Relaxed structures from a DFT study of interstitial H in amorphous In-Ga-Zn oxide (In:Ga:Zn = 3:1:1)

They can include metastable forms and reference structures, such as a clean host or a free molecule. Learned potentials proposed many of the starting structures, and made any amorphous part.

A periodic cell (Ga14HIn42O98Zn14, charge +1), relaxed in HSE06:
169
Lattice="13.0419 0 0 0 13.0419 0 0 0 13.0419" pbc="T T T"
O 3.049 4.191 0.115
In 7.997 12.475 0.196
O 1.644 6.871 0.267
O 10.038 12.139 0.321
In 6.91 9.579 0.386
O 11.364 1.492 0.848
In 5.018 4.473 0.786
O 5.016 6.552 0.843
O 9.229 9.427 0.812
In 3.315 8.107 0.906
O 7.532 4.502 0.971
O 5.717 2.522 1.111
O 11.33 4.64 1.059
In 12.861 6.2 1.093
O 6.376 11.461 1.148
In 1.425 10.991 1.242
O 1.363 2.339 1.262
Ga 9.474 4.878 1.378
O 3.929 0.547 1.691
In 10.617 10.603 1.736
O 8.13 0.968 1.805
In 12.485 3.003 1.752
In 6.961 6.72 1.879
Ga 7.495 2.787 1.962
Zn 2.306 4.003 2.004
O 3.28 10.171 2.039
O 9.144 6.566 2.137
In 4.71 11.733 2.326
Zn 2.138 1.025 2.435
O 6.625 8.708 2.359
O 12.73 10.331 2.426
O 9.307 3.352 2.484
O 0.598 4.727 2.513
In 10.097 1.21 2.596
O 4.052 4.226 2.725
O 3.154 7.381 2.836
O 1.459 12.374 2.777
O 12.696 7.282 2.935
O 10.905 12.32 3.064
In 4.736 2.068 3.193
O 11.667 2.326 3.583
O 6.646 2.735 3.629
Zn 9.752 7.627 3.569
O 10.394 9.441 3.615
O 8.132 11.335 3.588
O 5.551 0.128 3.708
Zn 7.46 0.173 3.703
O 6.287 5.941 3.693
In 12.838 12.179 3.829
In 3.447 9.149 3.852
O 2.879 1.857 4.011
Ga 0.095 5.816 3.95
In 4.179 5.941 4.013
In 6.916 9.795 4.022
In 12.432 9.08 4.077
O 4.957 10.551 4.169
Zn 10.391 3.768 4.408
O 9.137 0.697 4.628
O 11.562 5.309 4.718
In 9.839 11.481 4.762
In 6.683 4.294 4.992
O 1.565 5.778 5.107
O 1.908 9.634 5.158
O 8.693 4.035 5.334
Zn 4.87 12.231 5.298
Zn 12.371 1.972 5.428
O 3.837 7.619 5.372
O 11.933 11.055 5.428
O 9.531 7.398 5.508
O 0.303 0.239 5.605
O 4.707 4.566 5.556
O 12.804 7.902 5.702
O 0.947 2.855 5.907
O 3.066 12.419 5.878
In 2.336 1.306 5.982
O 6.798 9.198 6.011
In 1.821 7.69 6.108
Zn 8.707 5.765 6.226
In 9.001 1.833 6.428
O 10.887 2.716 6.354
Ga 1.195 4.538 6.443
In 11.369 6.617 6.399
Zn 5.025 8.585 6.519
O 9.017 10.721 6.477
Ga 2.569 10.804 6.516
O 6.309 12.685 6.462
Zn 8.725 8.813 6.643
O 4.202 2.01 6.773
Ga 12.812 11.963 6.862
O 7.041 2.414 6.963
Zn 7.17 11.086 7.025
Ga 4.205 3.847 7.148
O 7.025 5.542 7.119
H 9.265 12.236 7.117
O 4.128 10.202 7.26
Ga 5.742 1.136 7.355
O 12.788 5.21 7.412
O 9.432 0.068 7.533
O 1.054 10.815 7.53
O 10.068 5.467 7.591
O 2.522 4.351 7.666
O 1.751 7.321 8.1
In 11.205 3.706 8.214
O 4.699 7.72 8.285
O 8.384 8.05 8.4
O 12.205 12.787 8.363
In 7.365 3.899 8.472
O 11.426 7.771 8.507
O 1.929 1.194 8.578
O 9.277 2.825 8.688
O 5.223 4.099 8.656
In 6.589 6.925 8.668
Zn 1.649 3.126 8.948
O 6.827 10.786 8.918
O 5.367 0.709 9.1
In 13.004 6.479 9.051
O 12.76 2.69 9.152
In 4.897 9.859 9.23
In 9.714 6.557 9.371
Ga 3.067 7.539 9.384
Zn 1.288 10.294 9.415
O 9.987 10.51 9.436
In 10.325 12.538 9.368
Ga 0.123 0.885 9.56
In 3.391 0.216 9.746
Ga 11.157 9.168 9.748
O 7.869 5.609 9.856
O 11.361 5.265 9.965
O 2.953 9.315 9.965
In 8.159 9.536 10.1
O 1.62 12.055 10.132
O 8.586 0.258 10.293
Ga 8.742 2.062 10.343
O 6.321 8.364 10.272
In 6.589 12.421 10.326
O 7.076 2.953 10.417
O 12.796 9.534 10.407
In 4.764 3.434 10.533
O 2.593 3.852 10.505
O 4.559 11.559 10.498
O 1.1 6.93 10.618
O 11.516 0.371 10.833
O 3.789 6.608 10.8
O 9.834 8.2 10.79
O 0.901 1.188 11.326
O 3.842 1.686 11.389
O 9.548 3.112 11.628
In 2.193 5.558 11.741
O 7.556 10.787 11.721
In 11.263 4.331 11.842
In 7.831 4.521 11.762
O 5.714 4.845 11.813
In 5.533 7.167 11.853
Zn 3.54 10.432 11.88
Ga 1.264 12.504 11.862
In 0.448 8.366 11.995
O 6.612 0.457 12.114
In 1.808 2.736 12.215
O 0.273 4.339 12.342
O 9.541 5.594 12.53
Ga 11.468 0.098 12.664
O 4.773 9.054 12.709
O 2.765 12.053 12.814
O 7.415 7.537 12.894
In 9.668 7.681 12.881
O 1.887 9.493 12.877
In 4.875 0.907 12.993
O 11.826 7.58 12.963
O 12.943 11.994 12.982

A periodic cell (Ga14HIn42O98Zn14, charge +1), relaxed in r2SCAN:
169
Lattice="13.0419 0 0 0 13.0419 0 0 0 13.0419" pbc="T T T"
O 3.02 4.212 0.137
In 7.94 12.545 0.116
O 1.639 6.919 0.225
In 6.879 9.627 0.38
O 9.969 12.201 0.379
In 5.021 4.443 0.746
O 9.082 9.484 0.726
O 11.352 1.484 0.763
O 5.006 6.552 0.835
O 7.496 4.474 0.916
In 3.317 8.129 0.891
O 11.294 4.57 0.998
In 12.874 6.087 0.96
O 5.661 2.459 1.088
O 6.27 11.559 1.052
O 1.389 2.279 1.232
Ga 9.446 4.848 1.312
In 1.43 10.996 1.301
O 8.097 1 1.734
In 12.496 2.944 1.696
O 3.905 0.507 1.793
Ga 7.437 2.793 1.914
In 6.92 6.773 1.885
Zn 2.317 3.93 2.02
O 9.116 6.548 2.041
In 10.087 10.745 2.009
O 3.32 10.171 2.086
O 6.699 8.785 2.433
In 4.737 11.712 2.434
Zn 2.1 1.011 2.486
In 10.093 1.221 2.506
O 9.27 3.353 2.459
O 0.592 4.634 2.467
O 12.78 10.345 2.507
O 4.062 4.191 2.705
O 12.694 7.149 2.801
O 3.171 7.401 2.815
O 1.486 12.356 2.854
In 4.717 2.04 3.193
O 10.895 12.395 3.174
O 8.368 11.441 3.317
O 11.648 2.342 3.548
O 10.307 9.261 3.528
Zn 7.456 0.239 3.559
O 6.635 2.716 3.607
Zn 9.685 7.466 3.562
O 6.28 5.913 3.679
O 5.584 0.102 3.802
Ga 0.028 5.71 3.875
In 12.331 8.912 3.854
In 3.564 9.131 3.893
In 12.822 12.048 3.873
O 2.84 1.908 4.026
In 4.151 5.902 3.961
In 7.196 9.897 4.087
Zn 10.332 3.735 4.335
O 5.14 10.51 4.252
O 9.036 0.864 4.56
O 11.46 5.317 4.651
In 6.641 4.252 5.008
O 1.463 5.766 5.062
In 9.773 11.923 5.083
O 1.977 9.672 5.159
O 8.678 3.998 5.334
O 3.689 7.491 5.344
Zn 12.365 1.941 5.363
Zn 4.977 12.149 5.419
O 9.471 7.347 5.488
O 0.359 0.231 5.579
O 4.656 4.576 5.553
O 12.697 7.962 5.624
O 11.738 11.189 5.581
O 8.413 10.489 5.891
In 2.31 1.301 5.985
O 0.893 2.851 5.953
In 1.687 7.719 6.044
O 6.578 8.713 6.008
O 3.167 12.443 5.987
Zn 8.671 5.723 6.207
O 10.896 2.674 6.332
In 8.956 1.875 6.45
Ga 1.153 4.549 6.421
In 11.328 6.617 6.37
H 6.556 9.581 6.444
Ga 2.58 10.817 6.529
Zn 4.746 8.324 6.614
Zn 8.675 8.725 6.621
O 6.279 12.795 6.625
O 4.098 2.105 6.825
O 6.962 2.512 6.916
Ga 12.803 12.027 6.878
O 6.978 5.579 7.084
Ga 4.138 3.948 7.179
O 4.146 10.12 7.219
O 9.352 12.868 7.17
Zn 7.722 11.752 7.319
Ga 5.643 1.271 7.388
O 12.74 5.238 7.379
O 1.049 10.874 7.54
O 10.018 5.463 7.589
O 2.449 4.453 7.694
O 1.673 7.438 8.067
In 11.201 3.718 8.167
O 12.161 12.943 8.303
In 7.337 3.955 8.447
O 4.597 7.633 8.387
O 8.367 8.077 8.383
O 11.391 7.791 8.463
O 1.835 1.239 8.597
O 9.253 2.8 8.603
O 5.193 4.17 8.666
In 6.553 6.946 8.658
O 6.882 10.867 8.844
Zn 1.601 3.17 8.952
In 12.987 6.515 9.033
In 10.275 12.569 9.15
O 5.285 0.932 9.176
In 4.907 9.873 9.189
O 9.966 10.517 9.233
O 12.704 2.763 9.257
In 9.702 6.589 9.375
Zn 1.265 10.328 9.414
Ga 2.938 7.577 9.452
Ga 0.036 0.932 9.624
In 3.316 0.247 9.72
Ga 11.14 9.204 9.695
O 7.844 5.642 9.84
O 11.357 5.308 9.946
O 8.521 0.272 10.047
O 2.933 9.382 9.979
In 8.155 9.598 10.081
O 6.307 8.442 10.233
O 1.568 12.084 10.153
Ga 8.735 2.06 10.277
In 6.524 12.477 10.283
O 7.077 2.958 10.362
O 12.775 9.55 10.384
O 4.536 11.596 10.416
In 4.808 3.288 10.496
O 2.611 3.841 10.488
O 1.158 6.981 10.568
O 11.429 0.295 10.786
O 9.814 8.276 10.775
O 3.763 6.688 10.857
O 0.789 1.209 11.388
O 3.759 1.644 11.442
O 9.536 3.091 11.566
In 7.8 4.524 11.734
In 2.218 5.559 11.729
O 7.507 10.874 11.671
In 11.258 4.31 11.792
O 5.676 4.816 11.766
In 5.534 7.179 11.834
Zn 3.53 10.444 11.841
Ga 1.284 12.538 11.9
O 6.562 0.562 12.041
In 0.437 8.402 12.003
In 1.855 2.719 12.201
O 0.284 4.4 12.341
O 9.518 5.596 12.471
Ga 11.451 0.03 12.635
O 4.782 9.095 12.695
O 2.854 12.121 12.789
O 7.382 7.548 12.872
O 11.805 7.517 12.878
In 9.652 7.704 12.888
O 1.893 9.56 12.87
In 4.774 0.717 13.013
O 12.971 11.994 13.001

A periodic cell (Ga14HIn42O98Zn14, charge +1), relaxed in HSE06:
169
Lattice="13.0419 0 0 0 13.0419 0 0 0 13.0419" pbc="T T T"
O 3.028 4.208 0.107
In 7.932 12.534 0.123
O 1.642 6.906 0.234
In 6.911 9.608 0.387
O 9.941 12.192 0.402
In 5.009 4.474 0.747
O 9.105 9.47 0.714
O 11.342 1.454 0.793
O 5.025 6.561 0.84
O 7.529 4.448 0.889
In 12.874 6.065 0.944
In 3.301 8.143 0.897
O 11.293 4.548 0.973
O 5.663 2.502 1.083
O 6.348 11.505 1.105
O 1.367 2.304 1.193
Ga 9.45 4.843 1.303
In 1.433 11.013 1.307
O 3.945 0.508 1.743
O 8.103 1.005 1.742
In 12.476 2.925 1.701
Ga 7.462 2.8 1.911
In 6.931 6.779 1.881
Zn 2.312 3.933 1.996
O 9.104 6.526 2.049
In 10.013 10.746 2.036
O 3.316 10.21 2.107
Zn 2.126 1.017 2.397
In 4.762 11.713 2.393
In 10.095 1.196 2.524
O 9.281 3.356 2.467
O 0.577 4.612 2.453
O 6.788 8.772 2.457
O 12.894 10.316 2.592
O 4.053 4.223 2.691
O 12.687 7.101 2.785
O 3.215 7.431 2.814
O 1.397 12.43 2.799
In 4.736 2.046 3.156
O 10.884 12.362 3.182
O 8.363 11.432 3.36
O 11.637 2.327 3.548
O 10.336 9.244 3.496
Zn 7.46 0.239 3.566
O 6.632 2.727 3.588
Zn 9.652 7.476 3.559
O 6.287 5.905 3.661
O 5.577 0.106 3.762
In 12.336 8.853 3.818
O 2.86 1.921 3.944
Ga 0.026 5.676 3.866
In 3.547 9.154 3.899
In 12.811 12.027 3.89
In 4.176 5.918 3.956
In 7.176 9.903 4.112
O 5.139 10.508 4.228
Zn 10.311 3.727 4.331
O 9.04 0.857 4.581
O 11.475 5.284 4.665
In 6.649 4.256 4.981
O 1.448 5.759 5.062
In 9.769 11.93 5.114
O 2.001 9.652 5.201
O 8.66 3.998 5.347
O 3.691 7.49 5.339
Zn 12.361 1.952 5.371
Zn 4.97 12.155 5.383
O 4.681 4.572 5.541
O 9.481 7.333 5.489
O 0.365 0.236 5.577
O 12.704 7.944 5.605
O 11.722 11.242 5.618
In 2.325 1.294 5.865
O 0.919 2.846 5.91
O 8.417 10.484 5.901
O 3.151 12.432 5.928
In 1.69 7.7 6.044
O 6.577 8.719 6.009
Zn 8.67 5.716 6.236
O 10.886 2.665 6.352
Ga 1.147 4.538 6.416
In 11.343 6.599 6.353
In 8.953 1.866 6.474
H 6.581 9.569 6.468
Ga 2.583 10.826 6.544
Zn 4.734 8.343 6.615
Zn 8.697 8.72 6.618
O 6.283 12.79 6.578
O 4.088 2.068 6.786
O 6.964 2.482 6.944
Ga 12.808 12.062 6.9
Ga 4.135 3.908 7.144
O 6.98 5.579 7.119
O 4.144 10.135 7.245
O 9.341 12.874 7.196
Zn 7.706 11.754 7.321
Ga 5.634 1.242 7.377
O 12.75 5.237 7.388
O 10.044 5.48 7.588
O 1.058 10.909 7.55
O 2.456 4.419 7.665
O 1.69 7.408 8.061
In 11.187 3.726 8.169
O 12.154 12.952 8.335
O 4.624 7.642 8.388
O 8.374 8.086 8.389
In 7.306 3.945 8.454
O 11.398 7.8 8.472
O 9.238 2.825 8.605
O 5.168 4.111 8.647
O 1.817 1.236 8.69
In 6.574 6.964 8.666
Zn 1.601 3.165 8.941
O 6.88 10.866 8.858
In 12.985 6.527 9.03
O 5.274 0.837 9.14
In 4.907 9.88 9.207
In 10.268 12.572 9.175
O 12.686 2.783 9.251
O 9.969 10.527 9.269
In 9.705 6.597 9.367
Ga 2.956 7.574 9.441
Zn 1.266 10.326 9.422
Ga 0.022 0.965 9.638
Ga 11.14 9.205 9.707
In 3.318 0.24 9.751
O 7.851 5.648 9.836
O 11.353 5.33 9.944
O 8.511 0.292 10.05
O 2.942 9.367 9.972
In 8.155 9.604 10.088
O 6.311 8.446 10.241
O 1.619 12.05 10.193
Ga 8.718 2.08 10.272
In 6.523 12.467 10.291
O 7.06 2.975 10.373
O 12.774 9.54 10.394
In 4.756 3.385 10.515
O 2.585 3.873 10.487
O 4.545 11.58 10.45
O 1.15 6.988 10.566
O 11.407 0.297 10.809
O 9.809 8.273 10.771
O 3.769 6.679 10.851
O 0.775 1.203 11.403
O 3.769 1.689 11.42
O 9.536 3.118 11.545
In 7.805 4.537 11.723
In 2.21 5.58 11.729
O 7.515 10.866 11.677
In 11.246 4.337 11.778
O 5.683 4.843 11.774
In 5.523 7.208 11.845
Zn 3.515 10.462 11.862
Ga 1.247 12.527 11.907
In 0.438 8.398 12.007
O 6.559 0.532 12.055
In 1.814 2.746 12.176
O 0.272 4.424 12.314
O 9.52 5.612 12.469
Ga 11.428 0.009 12.652
O 4.774 9.095 12.723
O 2.792 12.108 12.82
O 11.816 7.509 12.88
O 7.379 7.554 12.874
In 9.667 7.704 12.873
O 1.879 9.537 12.904
In 4.796 0.836 12.992
O 12.934 11.963 12.992

A periodic cell (Ga14HIn42O98Zn14, charge -1), relaxed in r2SCAN:
169
Lattice="13.0419 0 0 0 13.0419 0 0 0 13.0419" pbc="T T T"
O 3.048 4.244 0.11
In 7.949 12.543 0.104
O 1.602 6.933 0.309
In 6.795 9.669 0.354
O 9.975 12.184 0.403
O 8.982 9.538 0.697
O 11.395 1.452 0.824
In 5.053 4.466 0.766
O 4.949 6.587 0.802
O 7.398 4.532 0.907
In 3.314 8.135 0.929
O 11.281 4.61 1.016
In 12.813 6.151 1.049
O 6.169 11.642 0.973
O 5.657 2.449 1.082
O 1.384 2.345 1.237
Ga 9.4 4.894 1.323
In 1.461 10.998 1.35
In 12.488 2.989 1.718
O 3.917 0.52 1.831
O 8.07 0.926 1.764
Ga 7.417 2.765 1.869
O 9.046 6.666 1.873
In 6.875 6.853 1.869
Zn 2.329 4 1.973
O 3.336 10.195 2.118
In 9.97 10.701 2.063
O 9.212 3.286 2.256
O 6.537 8.859 2.366
Zn 2.129 1.095 2.491
In 10.073 1.241 2.539
O 0.621 4.704 2.473
In 4.767 11.729 2.492
O 4.058 4.208 2.704
O 12.952 10.274 2.665
O 1.399 12.479 2.771
O 3.128 7.399 2.86
O 12.511 7.114 2.965
In 4.736 2.067 3.229
O 10.866 12.351 3.195
O 8.305 11.357 3.352
Zn 10 7.188 3.509
O 10.325 9.134 3.461
Zn 7.457 0.178 3.574
O 11.602 2.418 3.573
O 6.658 2.744 3.596
H 10.291 5.474 3.587
O 6.251 5.888 3.604
O 5.587 0.123 3.862
Ga 0.227 5.771 3.948
In 3.591 9.131 3.911
In 12.818 12.048 3.864
In 4.131 5.904 4.031
O 2.856 1.939 4.058
In 12.308 8.961 4.058
In 7.181 9.766 4.159
O 5.143 10.52 4.29
Zn 10.515 3.971 4.406
O 9.041 0.829 4.562
In 6.723 4.309 4.972
O 1.737 5.763 5.072
In 9.781 11.898 5.121
O 12.165 4.979 5.164
O 2.017 9.648 5.203
O 8.76 3.968 5.342
Zn 12.361 1.957 5.369
O 3.866 7.575 5.397
O 4.731 4.55 5.55
O 9.711 7.304 5.534
Zn 5.005 12.114 5.486
O 0.328 0.204 5.576
O 11.777 11.095 5.579
O 12.867 7.878 5.7
O 6.83 8.383 5.682
O 8.491 10.482 5.945
O 3.153 12.438 5.943
In 2.322 1.292 5.999
O 0.894 2.79 6.027
In 1.882 7.688 6.125
Zn 8.776 5.734 6.197
In 8.985 1.888 6.434
O 10.929 2.633 6.418
Ga 1.037 4.546 6.363
In 11.472 6.583 6.499
Zn 5.133 8.54 6.47
Zn 8.597 8.632 6.537
Ga 2.616 10.811 6.536
O 6.301 12.789 6.672
O 4.12 2.084 6.828
O 6.999 2.499 6.934
Ga 12.821 11.989 6.881
O 7.068 5.553 7.063
Ga 4.129 3.937 7.15
O 4.244 10.204 7.172
O 9.373 12.88 7.187
Zn 7.737 11.684 7.299
Ga 5.672 1.278 7.403
O 2.43 4.419 7.609
O 12.836 5.201 7.62
O 10.072 5.435 7.634
O 1.094 10.874 7.565
O 1.706 7.44 8.144
In 11.224 3.698 8.238
O 4.661 7.725 8.252
O 12.193 12.888 8.328
In 7.349 3.953 8.45
O 8.389 8.074 8.388
O 11.431 7.787 8.536
O 1.85 1.235 8.634
O 5.19 4.175 8.645
In 6.573 6.956 8.599
O 9.263 2.811 8.652
Zn 1.586 3.193 8.91
O 6.909 10.896 8.876
In 4.955 9.916 9.144
O 5.295 0.958 9.192
In 13.013 6.523 9.174
In 10.284 12.58 9.159
O 12.714 2.719 9.314
O 9.974 10.53 9.288
In 9.7 6.587 9.398
Ga 3.063 7.616 9.381
Zn 1.274 10.32 9.444
Ga 0.066 0.893 9.657
Ga 11.14 9.212 9.742
In 3.33 0.267 9.76
O 7.826 5.654 9.839
O 2.986 9.406 9.947
O 11.337 5.314 10.022
O 8.544 0.281 10.081
In 8.153 9.59 10.086
O 6.293 8.45 10.204
O 1.573 12.081 10.186
Ga 8.726 2.072 10.309
In 6.54 12.507 10.285
O 7.069 2.975 10.372
O 12.771 9.587 10.433
O 4.548 11.619 10.412
In 4.783 3.321 10.492
O 2.584 3.872 10.476
O 1.117 7.047 10.702
O 11.455 0.262 10.818
O 3.762 6.667 10.784
O 9.809 8.277 10.808
O 0.805 1.193 11.432
O 3.769 1.663 11.469
O 9.518 3.071 11.623
In 7.776 4.541 11.742
O 7.483 10.893 11.663
In 11.237 4.304 11.841
O 5.65 4.839 11.753
In 2.199 5.602 11.758
In 5.509 7.185 11.801
Zn 3.535 10.453 11.82
Ga 1.298 12.527 11.94
O 6.585 0.6 12.037
In 0.389 8.455 12.091
In 1.845 2.751 12.192
O 0.278 4.397 12.359
O 9.498 5.592 12.458
Ga 11.464 0.005 12.675
O 4.739 9.099 12.668
O 7.327 7.588 12.819
O 2.891 12.13 12.793
In 9.577 7.717 12.93
O 1.902 9.578 12.895
In 4.79 0.672 13.033
O 11.757 7.598 12.987
O 12.982 11.951 13.022

A periodic cell (Ga14HIn42O98Zn14, charge -1), relaxed in HSE06:
169
Lattice="13.0419 0 0 0 13.0419 0 0 0 13.0419" pbc="T T T"
O 3.072 4.243 0.082
In 7.938 12.552 0.105
O 1.621 6.905 0.304
In 6.822 9.659 0.349
O 9.937 12.187 0.424
O 9 9.524 0.687
O 11.376 1.426 0.826
In 5.057 4.478 0.77
O 4.972 6.581 0.809
O 7.452 4.455 0.876
In 3.29 8.145 0.925
O 11.284 4.575 0.988
In 12.833 6.106 1.028
O 6.247 11.599 1.009
O 5.644 2.466 1.111
O 1.406 2.366 1.199
Ga 9.408 4.897 1.311
In 1.454 11.061 1.345
In 12.497 2.938 1.696
O 3.935 0.486 1.811
O 8.096 0.957 1.771
O 8.996 6.665 1.845
Ga 7.449 2.775 1.891
Zn 2.337 4.01 1.941
In 6.861 6.886 1.866
In 9.89 10.703 2.085
O 3.303 10.288 2.166
O 9.245 3.323 2.341
O 6.585 8.874 2.377
Zn 2.155 1.079 2.456
In 10.099 1.191 2.545
O 0.606 4.641 2.463
In 4.82 11.714 2.47
O 1.006 12.708 2.491
O 4.054 4.238 2.704
O 3.203 7.443 2.848
O 12.647 7.067 2.926
O 0.166 10.265 2.857
In 4.759 2.062 3.199
O 10.844 12.29 3.207
O 10.402 9.116 3.394
O 8.282 11.342 3.385
O 11.591 2.402 3.55
H 10.326 5.554 3.451
Zn 9.9 7.226 3.503
Zn 7.481 0.181 3.587
O 6.656 2.756 3.596
O 6.281 5.882 3.594
O 5.603 0.123 3.823
Ga 0.187 5.672 3.946
In 3.541 9.169 3.92
In 12.805 12.044 3.912
O 2.898 1.894 4.017
In 4.181 5.93 4.017
In 12.36 8.859 3.971
Zn 10.38 3.994 4.177
In 7.142 9.776 4.191
O 5.125 10.519 4.286
O 9.062 0.819 4.585
In 6.734 4.307 4.968
O 12.026 4.953 5.098
O 1.675 5.75 5.091
In 9.783 11.908 5.17
O 8.765 3.967 5.335
O 2.039 9.63 5.274
Zn 12.354 2.046 5.356
O 3.833 7.562 5.382
Zn 4.992 12.139 5.45
O 4.755 4.563 5.55
O 9.674 7.291 5.522
O 0.364 0.235 5.576
O 12.839 7.878 5.694
O 6.804 8.405 5.702
O 11.75 11.209 5.65
In 2.335 1.291 5.942
O 3.139 12.425 5.904
O 0.94 2.82 5.965
O 8.492 10.482 5.95
In 1.851 7.672 6.119
Zn 8.776 5.711 6.226
Ga 1.1 4.543 6.41
In 11.459 6.548 6.436
In 9.004 1.881 6.457
O 10.958 2.514 6.546
Zn 5.088 8.527 6.476
Zn 8.583 8.632 6.541
Ga 2.624 10.82 6.576
O 6.299 12.785 6.632
O 4.128 2.063 6.804
Ga 12.837 12.065 6.914
O 7.019 2.477 6.959
Ga 4.159 3.909 7.138
O 7.071 5.538 7.093
O 4.238 10.2 7.219
O 9.343 12.88 7.228
Zn 7.713 11.68 7.303
Ga 5.68 1.257 7.4
O 2.473 4.395 7.634
O 12.844 5.217 7.579
O 10.097 5.449 7.633
O 1.098 10.925 7.582
O 1.73 7.408 8.137
In 11.217 3.709 8.245
O 4.693 7.694 8.254
O 8.393 8.079 8.398
O 12.189 12.912 8.379
In 7.34 3.939 8.469
O 11.426 7.797 8.54
O 5.192 4.118 8.65
In 6.601 6.963 8.612
O 1.838 1.229 8.694
O 9.25 2.848 8.678
Zn 1.613 3.177 8.931
O 6.908 10.896 8.895
In 13.005 6.543 9.141
O 5.29 0.88 9.167
In 4.96 9.923 9.174
In 10.27 12.586 9.178
O 12.719 2.774 9.33
O 9.979 10.542 9.334
In 9.711 6.596 9.389
Ga 3.1 7.601 9.357
Zn 1.28 10.303 9.444
Ga 0.025 0.96 9.673
In 3.334 0.256 9.782
O 7.842 5.656 9.837
Ga 11.141 9.211 9.752
O 3.001 9.376 9.941
O 11.338 5.327 10.01
O 8.533 0.298 10.105
In 8.155 9.595 10.096
O 6.292 8.454 10.21
O 1.663 12.023 10.215
Ga 8.726 2.086 10.32
In 6.539 12.499 10.3
O 7.062 2.981 10.396
O 12.779 9.56 10.435
In 4.765 3.379 10.523
O 2.59 3.88 10.491
O 4.562 11.605 10.451
O 1.074 7.015 10.706
O 11.412 0.31 10.83
O 3.763 6.662 10.786
O 9.805 8.275 10.808
O 0.808 1.181 11.424
O 3.781 1.685 11.456
O 9.528 3.096 11.616
In 7.792 4.546 11.733
In 2.195 5.605 11.747
O 7.493 10.89 11.666
In 11.238 4.327 11.824
O 5.669 4.857 11.767
In 5.496 7.207 11.811
Zn 3.511 10.468 11.84
Ga 1.253 12.501 11.919
O 6.558 0.575 12.06
In 0.389 8.438 12.093
In 1.83 2.756 12.179
O 0.277 4.399 12.343
O 9.503 5.608 12.455
O 4.721 9.099 12.699
Ga 11.436 13.021 12.675
O 7.315 7.604 12.811
O 2.821 12.123 12.823
In 9.59 7.714 12.924
O 12.915 11.874 12.932
In 4.78 0.751 13.032
O 11.774 7.578 13.003
O 1.873 9.557 12.95
